Relaxed point defects in InBiSn6Te8 (P4/mmm)

Each is one defect in a periodic cell, named by the atoms that it adds and removes. Nearby atoms may have rearranged, and its site needn't be the most stable one. Unless it was free, the lattice is the bulk crystal's, which may come from another functional.

One interstitial H atom (Bi2HIn2Sn12Te16), relaxed in r2SCAN with the lattice free:
33
Lattice="-9.0035 -0.1327 -6.509 0 -9.0612 6.3204 -9.0035 0.1327 6.509" pbc="T T T"
In -9.017 -0.158 -6.416
Te -9.017 -0.235 -3.374
Sn -11.219 -2.284 -3.247
Sn -6.816 -2.284 -3.247
H -9.017 -0.879 -0.496
Te -11.272 -2.506 -0.193
Te -6.763 -2.506 -0.193
Bi -13.442 -4.517 -0.057
Bi -4.593 -4.517 -0.057
Sn -9.017 -4.599 -0.022
Te -9.017 -4.687 3.031
Te -13.524 -0.082 3.121
Te -4.511 -0.082 3.121
Sn -11.233 -6.793 3.188
Sn -6.802 -6.793 3.188
Te -13.466 -4.662 3.221
Te -4.569 -4.662 3.221
Sn -15.726 -6.742 3.251
Sn -2.309 -6.742 3.251
Sn -11.277 -2.159 3.276
Sn -6.758 -2.159 3.276
Te -9.017 -0.015 3.257
Te -11.285 -6.888 6.237
Te -6.749 -6.888 6.237
Te -15.708 -6.882 6.253
Te -2.327 -6.882 6.253
Te -11.267 -2.298 6.312
Te -6.768 -2.298 6.312
Sn -13.525 -9.01 6.401
Sn -4.509 -9.01 6.401
Sn -9.017 -4.37 6.489
In -9.017 -8.522 6.809
Te -9.017 -4.54 9.548
